Relaxed structures: R-3m B6As(10-11) on Fd-3m ZnCr2O4(110)

2 cells of B6As(10-11) on 1 of ZnCr2O4(110), with [1-210] along [1-10]; the film is strained by −3.8% and −5.0% in the plane and +1.8% along its normal. The learned potential PET-MAD placed the film on the substrate, for up to three pairs of terminations. DFT then relaxed up to 6 Å on each side of the interface, with the rest of the substrate held and the rest of the film rigid, and the same atoms of each slab alone.

The interface (16 As, 96 B, 28 Cr, 56 O and 14 Zn atoms), relaxed in r2SCAN+rVV10:
210
Lattice="5.899 0 0 0 8.2434 0 0 0 56" pbc="T T F"
O 0.013 5.864 7.494
O 0.001 2.295 7.896
Cr 0.004 4.18 7.928
Zn 0.002 7.149 8.913
O 1.529 0.111 9.228
O 4.374 0.111 9.226
Cr 1.342 1.935 9.303
Cr 4.558 1.937 9.299
O 1.392 3.936 9.268
O 4.508 3.94 9.262
Zn 2.95 4.939 9.518
O 2.952 1.991 10.409
Cr 2.953 8.187 10.492
O 5.898 2.176 10.67
Cr 0 4.127 10.757
O 0 6.064 10.794
O 2.95 6.27 10.813
Zn 2.949 3.043 12.126
Cr 1.462 6.216 12.149
O 1.643 8.156 12.134
O 4.256 8.156 12.134
Zn 0 0.934 12.202
O 1.359 4.211 12.167
O 4.539 4.211 12.166
Cr 4.438 6.215 12.15
O 0 6.109 13.477
O 2.95 6.256 13.477
Cr 2.95 0 13.618
Cr 0 4.122 13.618
O 2.95 1.987 13.758
O 0 2.135 13.758
O 1.615 0.074 15.092
O 4.284 0.074 15.092
Cr 1.475 2.061 15.092
Cr 4.424 2.061 15.092
O 1.334 4.048 15.092
O 4.565 4.048 15.092
Zn 2.95 5.152 15.092
Zn 0 7.213 15.092
O 2.95 1.987 16.427
O 0 2.135 16.427
Cr 2.95 0 16.567
Cr 0 4.122 16.567
O 0 6.109 16.708
O 2.95 6.256 16.708
Zn 0 1.03 18.042
Zn 2.95 3.091 18.042
O 1.334 4.196 18.042
O 4.565 4.196 18.042
Cr 1.475 6.183 18.042
Cr 4.424 6.183 18.042
O 1.615 8.17 18.042
O 4.284 8.17 18.042
O 0 6.109 19.376
O 2.95 6.256 19.376
Cr 2.95 0 19.517
Cr 0 4.122 19.517
O 2.95 1.987 19.657
O 0 2.135 19.657
O 1.615 0.074 20.991
O 4.284 0.074 20.991
Cr 1.475 2.061 20.991
Cr 4.424 2.061 20.991
O 1.334 4.048 20.991
O 4.565 4.048 20.991
Zn 2.95 5.152 20.991
Zn 0 7.213 20.991
O 2.95 1.987 22.326
O 0 2.135 22.326
Cr 2.95 0 22.466
Cr 0 4.122 22.466
O 0 6.109 22.607
O 2.95 6.256 22.607
Zn -0.001 0.971 23.892
Zn 2.949 3.133 23.883
O 1.335 4.218 23.922
O 4.562 4.218 23.921
O 1.624 8.163 23.926
O 4.274 8.163 23.927
Cr 1.475 6.2 23.956
Cr 4.424 6.2 23.957
O 0 6.142 25.286
O 2.949 6.253 25.332
Cr 5.897 4.17 25.358
Cr 2.948 0.005 25.456
O 2.949 2.018 25.493
O 5.898 2.192 25.451
Cr 1.46 2.046 26.723
Cr 4.437 2.044 26.723
O 1.58 0.182 26.787
O 4.315 0.18 26.787
O 1.322 4.072 26.824
O 4.574 4.074 26.822
Zn 5.898 7.361 26.926
Zn 2.948 5.233 27
O 5.895 2.254 28.099
Cr 5.896 4.263 28.178
O 5.895 6.157 28.459
As 5.896 0.946 29.437
As 2.945 4.663 29.432
B 5.895 6.093 29.89
B 2.946 0.67 30.154
B 2.946 2.485 30.172
B 5.895 4.354 30.319
B 1.553 1.452 30.608
B 4.34 1.453 30.607
B 1.394 5.272 30.628
B 4.496 5.271 30.629
B 0.938 6.862 31.277
B 4.954 6.861 31.278
B 2.038 8.149 31.423
B 3.855 8.149 31.423
B 2.016 2.792 31.623
B 3.876 2.792 31.622
B 0.889 3.987 31.734
B 5.003 3.987 31.735
B 1.585 1.303 32.372
B 4.309 1.303 32.371
B 1.36 5.51 32.356
B 4.531 5.51 32.357
B 5.895 6.44 32.739
B 2.947 2.164 32.921
B 2.947 0.443 33.052
B 5.896 4.699 33.136
As 5.895 1.337 33.5
As 2.945 5.49 33.489
As 5.897 7.472 34.439
As 2.947 3.357 34.478
B 2.947 0.096 34.842
B 5.896 4.218 34.842
B 5.897 2.465 35.108
B 2.948 6.586 35.108
B 1.34 3.366 35.574
B 4.556 3.38 35.57
B 1.607 7.502 35.57
B 4.29 7.487 35.574
B 2.039 0.73 36.359
B 3.85 0.726 36.358
B 0.901 4.848 36.358
B 4.989 4.851 36.359
B 0.901 1.938 36.516
B 4.986 1.943 36.514
B 2.037 6.065 36.514
B 3.85 6.06 36.516
B 1.336 3.412 37.303
B 4.552 3.424 37.302
B 1.603 7.546 37.302
B 4.286 7.534 37.303
B 2.943 0.203 37.766
B 5.892 4.325 37.766
B 5.893 2.571 38.031
B 2.943 6.692 38.031
As 2.944 3.422 38.414
As 5.894 7.544 38.414
As 2.946 1.302 39.393
As 5.896 5.424 39.393
B 5.896 2.155 39.774
B 2.947 6.277 39.774
B 5.897 0.402 40.041
B 2.948 4.523 40.041
B 1.34 1.302 40.506
B 4.556 1.317 40.502
B 1.607 5.439 40.502
B 4.29 5.424 40.506
B 0.901 2.784 41.29
B 4.989 2.788 41.292
B 2.039 6.91 41.292
B 3.85 6.906 41.29
B 2.037 4.002 41.446
B 3.85 3.997 41.448
B 0.901 8.119 41.448
B 4.986 8.123 41.446
B 1.336 1.349 42.236
B 4.552 1.361 42.235
B 1.603 5.483 42.235
B 4.286 5.471 42.236
B 5.892 2.262 42.699
B 2.943 6.383 42.699
B 5.893 0.507 42.964
B 2.943 4.629 42.964
As 2.944 1.359 43.346
As 5.894 5.481 43.346
As 5.896 3.365 44.308
As 2.946 7.486 44.308
B 5.894 0.081 44.721
B 2.944 4.202 44.721
B 2.944 2.473 44.971
B 5.893 6.595 44.971
B 1.576 3.367 45.44
B 4.315 3.367 45.441
B 1.365 7.489 45.441
B 4.526 7.489 45.44
B 0.883 0.694 46.239
B 5.003 0.694 46.242
B 2.053 4.816 46.242
B 3.833 4.816 46.239
B 1.968 1.938 46.327
B 3.918 1.938 46.328
B 0.969 6.06 46.328
B 4.918 6.06 46.327
B 1.507 3.401 47.237
B 4.382 3.4 47.236
B 1.432 7.521 47.236
B 4.456 7.522 47.237
B 5.895 0.012 47.549
B 2.946 4.134 47.549
B 2.942 2.38 47.695
B 5.892 6.502 47.695
As 5.895 4.054 48.52
As 2.946 8.176 48.52

The strained slab of R-3m B6As(10-11) alone (16 As and 96 B atoms), relaxed in r2SCAN+rVV10:
112
Lattice="5.899 0 0 0 8.2434 0 0 0 33.6" pbc="T T F"
As 5.895 0.493 7.176
As 2.945 6.384 7.19
B 2.945 1.829 8.036
B 5.894 5.024 8.073
B 5.894 6.779 8.097
B 2.945 0.084 8.155
B 1.499 1.099 8.447
B 4.391 1.099 8.447
B 1.44 5.748 8.435
B 4.45 5.748 8.435
B 1.982 2.765 9.115
B 3.908 2.765 9.114
B 0.935 4.112 9.199
B 4.955 4.112 9.199
B 0.912 6.979 9.566
B 4.978 6.979 9.566
B 2.05 8.155 9.657
B 3.84 8.155 9.656
B 1.573 1.445 10.215
B 4.317 1.446 10.214
B 1.365 5.462 10.224
B 4.525 5.462 10.225
B 2.945 2.381 10.602
B 5.895 6.291 10.817
B 5.895 4.592 10.894
B 2.946 0.66 10.997
As 5.894 1.419 11.355
As 2.944 5.496 11.362
As 2.946 3.4 12.304
As 5.896 7.521 12.344
B 2.946 0.144 12.704
B 5.895 4.265 12.704
B 5.896 2.512 12.97
B 2.947 6.634 12.97
B 1.339 3.413 13.436
B 4.555 3.428 13.432
B 1.606 7.549 13.432
B 4.289 7.535 13.436
B 2.038 0.777 14.221
B 3.849 0.773 14.22
B 0.9 4.895 14.22
B 4.987 4.899 14.221
B 0.9 1.986 14.378
B 4.985 1.99 14.376
B 2.036 6.112 14.376
B 3.849 6.107 14.378
B 1.335 3.459 15.165
B 4.551 3.472 15.164
B 1.601 7.593 15.164
B 4.285 7.581 15.165
B 2.942 0.251 15.628
B 5.891 4.372 15.628
B 5.892 2.618 15.893
B 2.942 6.74 15.893
As 2.943 3.47 16.276
As 5.893 7.591 16.276
As 2.945 1.35 17.255
As 5.895 5.471 17.255
B 5.895 2.202 17.636
B 2.946 6.324 17.636
B 5.896 0.449 17.903
B 2.947 4.571 17.903
B 1.339 1.35 18.368
B 4.555 1.364 18.364
B 1.606 5.486 18.364
B 4.289 5.471 18.368
B 0.9 2.832 19.152
B 4.987 2.835 19.154
B 2.038 6.957 19.154
B 3.849 6.953 19.152
B 2.036 4.049 19.308
B 3.849 4.044 19.31
B 0.9 8.166 19.31
B 4.985 8.171 19.308
B 1.335 1.396 20.098
B 4.551 1.408 20.097
B 1.601 5.53 20.097
B 4.285 5.518 20.098
B 5.891 2.309 20.561
B 2.942 6.431 20.561
B 5.892 0.555 20.826
B 2.942 4.677 20.826
As 2.943 1.407 21.208
As 5.893 5.528 21.208
As 5.894 3.412 22.17
As 2.945 7.534 22.17
B 5.893 0.128 22.584
B 2.943 4.25 22.584
B 2.943 2.521 22.833
B 5.892 6.643 22.833
B 1.575 3.415 23.302
B 4.314 3.414 23.303
B 1.365 7.536 23.303
B 4.525 7.536 23.302
B 0.882 0.741 24.101
B 5.002 0.741 24.104
B 2.052 4.863 24.104
B 3.832 4.863 24.101
B 1.967 1.985 24.189
B 3.917 1.986 24.19
B 0.968 6.107 24.19
B 4.917 6.107 24.189
B 1.506 3.448 25.099
B 4.381 3.447 25.098
B 1.431 7.568 25.098
B 4.455 7.57 25.099
B 5.894 0.059 25.411
B 2.945 4.181 25.411
B 2.941 2.427 25.557
B 5.891 6.549 25.557
As 5.894 4.101 26.383
As 2.945 8.223 26.383
